Relaxed structures: F-43m YNiSb(110) on P42/nmc HfO2(100)

2 cells of YNiSb(110) on 3 of HfO2(100), with [001] along [011]; the film is strained by +0.0% and −2.2% in the plane and +0.9% along its normal. The learned potential PET-MAD placed the film on the substrate, for up to three pairs of terminations. DFT then relaxed up to 6 Å on each side of the interface, with the rest of the substrate held and the rest of the film rigid, and the same atoms of each slab alone.

The interface (33 Hf, 20 Ni, 66 O, 20 Sb and 20 Y atoms), relaxed in r2SCAN+rVV10:
159
Lattice="3.5642 5.1523 0 -7.1284 5.1523 0 0 0 56" pbc="T T F"
O -1.783 3.343 7.543
O 1.781 3.343 7.543
O -5.347 6.063 7.478
O -1.782 6.063 7.478
O 1.782 6.063 7.478
O -1.783 8.495 7.543
Hf -0.001 2.046 7.818
Hf -3.565 7.199 7.818
Hf -0.001 7.199 7.818
Hf -5.346 4.676 9.082
Hf -1.782 4.676 9.082
Hf 1.782 4.676 9.082
O 0.001 0.693 9.33
O -3.563 5.846 9.33
O 0.001 5.846 9.33
O -3.565 3.313 9.377
O -0.001 3.313 9.377
O -3.565 8.465 9.377
O -5.348 4.135 11.143
O -1.784 4.135 11.143
O 1.78 4.135 11.143
O -1.782 1.568 11.299
Hf 0.002 2.522 11.309
O -5.346 6.72 11.299
O -1.782 6.72 11.299
Hf -3.562 7.675 11.309
Hf 0.002 7.675 11.309
O 0 1.038 12.982
O -3.564 3.615 12.982
O 0 3.614 12.982
Hf -5.346 5.152 12.982
Hf -1.782 5.152 12.982
Hf 1.782 5.152 12.982
O -3.564 6.191 12.982
O 0 6.191 12.982
O -3.564 8.767 12.982
O -1.782 1.538 14.764
Hf -3.564 2.576 14.764
Hf 0 2.576 14.764
O -5.346 4.114 14.764
O -1.782 4.114 14.764
O 1.782 4.114 14.764
O -5.346 6.69 14.764
O -1.782 6.69 14.764
Hf -3.564 7.728 14.764
O 0 1.038 16.546
O -3.564 3.615 16.546
O 0 3.614 16.546
Hf -5.346 5.152 16.546
Hf -1.782 5.152 16.546
Hf 1.782 5.152 16.546
O -3.564 6.191 16.546
O 0 6.191 16.546
O -3.564 8.767 16.546
O -1.782 1.538 18.328
Hf -3.564 2.576 18.328
Hf 0 2.576 18.328
O -5.346 4.114 18.328
O -1.782 4.114 18.328
O 1.782 4.114 18.328
O -5.346 6.69 18.328
O -1.782 6.69 18.328
Hf -3.564 7.728 18.328
O 0 1.038 20.111
O -3.564 3.615 20.111
O 0 3.614 20.111
Hf -5.346 5.152 20.111
Hf -1.782 5.152 20.111
Hf 1.782 5.152 20.111
O -3.564 6.191 20.111
O 0 6.191 20.111
O -3.564 8.767 20.111
O -1.775 1.612 21.788
Hf 0.011 2.575 21.85
O -1.799 6.722 21.77
Hf -3.559 7.706 21.821
Hf -0.016 7.652 21.822
O -5.395 4.117 21.912
O 1.704 4.163 21.911
O -1.625 4.168 21.961
O -5.333 6.676 21.955
O -3.5 3.562 23.608
O -3.733 8.619 23.647
O -0.097 0.846 23.734
O -0.045 6.104 23.677
O 0.131 3.443 23.809
Hf -5.31 5.009 23.798
O -3.412 6.05 23.773
Hf 1.754 4.823 23.95
Hf -1.709 4.884 23.886
O -5.347 6.42 25.341
Hf -3.527 7.464 25.298
Hf 0.003 7.574 25.266
O -1.816 8.778 25.275
Hf -0.164 2.117 25.371
O -1.738 3.592 25.461
O 1.634 6.258 25.541
O 2.041 3.732 25.755
O -1.674 6.325 25.782
Y 1.905 3.963 27.895
Y -1.712 6.257 27.99
Ni -4.389 6.407 28.136
Sb -3.526 3.738 28.151
Sb 0.156 1.341 28.27
Ni -0.874 3.715 28.332
Sb 0.079 5.097 30.33
Sb -3.493 7.71 30.268
Y -1.734 2.514 30.425
Ni 2.728 5.05 30.395
Y -5.237 5.087 30.363
Ni -0.881 7.622 30.366
Sb 0.059 1.201 32.622
Sb -3.526 3.783 32.63
Ni -0.836 3.796 32.639
Y 1.851 3.779 32.589
Ni -4.406 6.366 32.617
Y -1.73 6.358 32.583
Y -1.714 2.501 34.857
Y -5.279 5.077 34.857
Sb 0.054 5.073 34.857
Ni 2.724 5.074 34.858
Sb -3.51 7.649 34.857
Ni -0.841 7.65 34.858
Sb 0.054 1.209 37.109
Sb -3.51 3.785 37.109
Ni -0.841 3.786 37.11
Y 1.85 3.789 37.109
Ni -4.405 6.362 37.11
Y -1.714 6.365 37.109
Y -1.714 2.501 39.361
Y -5.279 5.077 39.361
Sb 0.054 5.073 39.361
Ni 2.724 5.074 39.362
Sb -3.51 7.649 39.361
Ni -0.841 7.65 39.362
Sb 0.054 1.209 41.613
Sb -3.51 3.785 41.613
Ni -0.841 3.786 41.614
Y 1.85 3.789 41.613
Ni -4.405 6.362 41.614
Y -1.714 6.365 41.613
Y -1.714 2.501 43.865
Y -5.279 5.077 43.865
Sb 0.054 5.073 43.865
Ni 2.724 5.074 43.866
Sb -3.51 7.649 43.865
Ni -0.841 7.65 43.866
Sb 0.059 1.22 46.129
Sb -3.505 3.797 46.129
Ni -0.854 3.765 46.115
Y 1.849 3.783 46.106
Ni -4.418 6.341 46.115
Y -1.716 6.359 46.106
Ni 2.695 5.021 48.18
Ni -0.869 7.598 48.18
Y -1.687 2.538 48.382
Y -5.252 5.114 48.382
Sb 0.081 5.128 48.438
Sb -3.483 7.704 48.438

The strained slab of F-43m YNiSb(110) alone (20 Ni, 20 Sb and 20 Y atoms), relaxed in r2SCAN+rVV10:
60
Lattice="3.5642 5.1523 0 -7.1284 5.1523 0 0 0 33.6" pbc="T T F"
Sb 0.15 1.28 6.582
Sb -3.414 3.857 6.582
Y 1.945 3.84 6.668
Y -1.619 6.416 6.668
Ni -0.772 3.799 6.881
Ni -4.337 6.375 6.881
Y -1.627 2.53 8.914
Ni 2.777 5.05 8.919
Y -5.191 5.106 8.914
Sb 0.151 5.124 8.898
Ni -0.788 7.626 8.919
Sb -3.413 7.7 8.898
Sb 0.136 1.236 11.168
Sb -3.428 3.813 11.168
Ni -0.756 3.819 11.178
Y 1.93 3.812 11.161
Ni -4.32 6.395 11.178
Y -1.634 6.388 11.161
Y -1.629 2.532 13.414
Y -5.194 5.108 13.414
Sb 0.139 5.103 13.413
Ni 2.809 5.104 13.415
Sb -3.425 7.679 13.413
Ni -0.756 7.68 13.415
Sb 0.139 1.239 15.665
Sb -3.425 3.815 15.665
Ni -0.756 3.816 15.667
Y 1.935 3.82 15.666
Ni -4.32 6.392 15.667
Y -1.629 6.396 15.666
Y -1.629 2.532 17.918
Y -5.194 5.108 17.918
Sb 0.139 5.103 17.918
Ni 2.809 5.104 17.919
Sb -3.425 7.679 17.918
Ni -0.756 7.68 17.919
Sb 0.139 1.239 20.17
Sb -3.425 3.815 20.17
Ni -0.756 3.816 20.171
Y 1.935 3.82 20.17
Ni -4.32 6.392 20.171
Y -1.629 6.396 20.17
Y -1.629 2.532 22.422
Y -5.194 5.108 22.422
Sb 0.139 5.103 22.422
Ni 2.809 5.104 22.423
Sb -3.425 7.679 22.422
Ni -0.756 7.68 22.423
Sb 0.144 1.251 24.685
Sb -3.42 3.827 24.685
Ni -0.769 3.796 24.672
Y 1.934 3.813 24.663
Ni -4.333 6.372 24.672
Y -1.631 6.389 24.663
Ni 2.78 5.052 26.737
Ni -0.784 7.628 26.737
Y -1.602 2.568 26.939
Y -5.167 5.144 26.939
Sb 0.166 5.158 26.995
Sb -3.398 7.734 26.995
